Relaxed surfaces of Nb2C (P-3m1)

Miller indices refer to the conventional cell with roughly a = 3.1 Å, c = 5.0 Å. A slab's termination, or an adsorbate's site, needn't be the most stable one. Unless it was free, the lattice is the bulk crystal's, which may come from another functional.

A (11-20) slab (12 C and 24 Nb atoms), relaxed in RPBE:
36
Lattice="7.4102 0 0 0.6317 7.3832 0 0 0 24.2345" pbc="T T F"
C 0 0 7.472
Nb 0.434 2.048 7.53
Nb 7.608 5.335 7.53
C 1.985 1.87 8.897
C 6.057 5.513 8.897
Nb 5.909 0.266 9.044
Nb 2.133 7.117 9.044
Nb 5.68 3.396 9.057
Nb 2.361 3.987 9.057
Nb 3.495 1.567 10.463
C 4.021 3.692 10.459
Nb 4.547 5.816 10.463
C 0 0 10.574
Nb 0.462 2.16 10.578
Nb 7.58 5.223 10.578
Nb 5.88 0.304 12.117
C 2.04 1.85 12.117
Nb 5.49 3.397 12.117
Nb 2.552 3.986 12.117
C 6.002 5.533 12.117
Nb 2.162 7.079 12.117
C 0 0 13.66
Nb 0.462 2.16 13.656
Nb 7.58 5.223 13.656
Nb 3.495 1.567 13.771
C 4.021 3.692 13.775
Nb 4.547 5.816 13.771
Nb 5.909 0.266 15.19
Nb 5.68 3.396 15.178
Nb 2.361 3.987 15.178
Nb 2.133 7.117 15.19
C 1.985 1.87 15.337
C 6.057 5.513 15.337
Nb 0.434 2.048 16.704
Nb 7.608 5.335 16.704
C 0 0 16.762

A (11-20) slab with H added as an adsorbate (12 C, 1 H and 24 Nb atoms), relaxed in RPBE with the first 21 atoms held:
37
Lattice="7.4102 0 0 0.6317 7.3832 0 0 0 24.2345" pbc="T T F"
C 0 0 6.222
Nb 0.434 2.048 6.28
Nb 7.608 5.335 6.28
C 1.985 1.87 7.647
C 6.057 5.513 7.647
Nb 5.909 0.266 7.794
Nb 5.68 3.396 7.807
Nb 2.361 3.987 7.807
Nb 2.133 7.117 7.794
Nb 3.495 1.567 9.213
C 4.021 3.692 9.209
Nb 4.547 5.816 9.213
C 0 0 9.324
Nb 0.462 2.16 9.328
Nb 7.58 5.223 9.328
Nb 5.88 0.304 10.867
C 2.04 1.85 10.867
Nb 5.49 3.397 10.867
Nb 2.552 3.986 10.867
C 6.002 5.533 10.867
Nb 2.162 7.079 10.867
C 0 0 12.424
Nb 0.46 2.158 12.412
Nb 7.582 5.226 12.412
Nb 3.495 1.564 12.511
C 4.021 3.692 12.509
Nb 4.547 5.82 12.511
Nb 5.651 3.383 13.909
Nb 2.39 4.001 13.909
Nb 5.902 0.251 13.958
Nb 2.14 7.133 13.958
C 1.992 1.891 14.105
C 6.05 5.492 14.105
C 0 0.001 15.484
Nb 0.407 2.109 15.452
Nb 7.634 5.276 15.452
H 7.722 3.692 16.66

A (11-20) slab with H added as an adsorbate (12 C, 1 H and 24 Nb atoms), relaxed in RPBE with the first 21 atoms held:
37
Lattice="7.4102 0 0 0.6317 7.3832 0 0 0 24.2345" pbc="T T F"
C 0 0 6.222
Nb 0.434 2.048 6.28
Nb 7.608 5.335 6.28
C 1.985 1.87 7.647
C 6.057 5.513 7.647
Nb 5.909 0.266 7.794
Nb 5.68 3.396 7.807
Nb 2.361 3.987 7.807
Nb 2.133 7.117 7.794
Nb 3.495 1.567 9.213
C 4.021 3.692 9.209
Nb 4.547 5.816 9.213
C 0 0 9.324
Nb 0.462 2.16 9.328
Nb 7.58 5.223 9.328
Nb 5.88 0.304 10.867
C 2.04 1.85 10.867
Nb 5.49 3.397 10.867
Nb 2.552 3.986 10.867
C 6.002 5.533 10.867
Nb 2.162 7.079 10.867
Nb 0.457 2.157 12.409
Nb 7.577 5.22 12.412
C 0.634 7.378 12.411
Nb 3.503 1.57 12.514
C 4.017 3.691 12.515
Nb 4.543 5.82 12.504
Nb 5.916 0.266 13.943
Nb 2.361 3.988 13.933
Nb 2.146 7.115 13.941
Nb 5.628 3.413 13.95
C 1.993 1.866 14.101
C 6.022 5.531 14.072
Nb 0.39 2.054 15.424
Nb 7.579 5.335 15.428
C 0.691 7.38 15.513
H 6.555 3.574 15.861
